Relaxed structures from a DFT study of a free-standing 0.42 nm thick (0001) film of VSi2 (P6222); 2 atomic layers

They can include metastable forms, forms that only their symmetry keeps from distorting, and reference structures, such as a clean host or a free molecule. Many lattices were held, and may come from another functional.

A film (4 Si and 2 V atoms), relaxed in PBEsol:
6
Lattice="4.5326 0 0 2.2663 3.9254 0 0 0 17.1" pbc="T T F"
Si 4.521 1.174 7.374
Si 2.4 2.564 7.373
V 4.663 3.712 7.668
V 5.547 2.183 9.359
Si 3.42 0.796 9.656
Si 3.277 3.33 9.654

A film (4 Si and 2 V atoms), relaxed in PBEsol:
6
Lattice="4.5326 0 0 2.2663 3.9254 0 0 0 17.1" pbc="T T F"
Si 4.446 1.259 7.391
Si 2.352 2.667 7.391
V 2.266 0 7.729
V 1.133 1.963 9.371
Si 3.486 0.704 9.709
Si 3.313 3.221 9.709

A film (4 Si and 2 V atoms), relaxed in r2SCAN:
6
Lattice="4.5326 0 0 2.2663 3.9254 0 0 0 17.1" pbc="T T F"
Si 4.509 1.183 7.372
Si 2.397 2.581 7.373
V 4.662 3.713 7.664
V 5.547 2.181 9.364
Si 3.433 0.786 9.655
Si 3.279 3.314 9.656

A film (4 Si and 2 V atoms), relaxed in r2SCAN:
6
Lattice="4.5326 0 0 2.2663 3.9254 0 0 0 17.1" pbc="T T F"
Si 4.494 1.29 7.399
Si 2.312 2.647 7.399
V 2.269 0.007 7.55
V 1.14 1.962 9.478
Si 3.448 0.679 9.629
Si 3.364 3.247 9.629
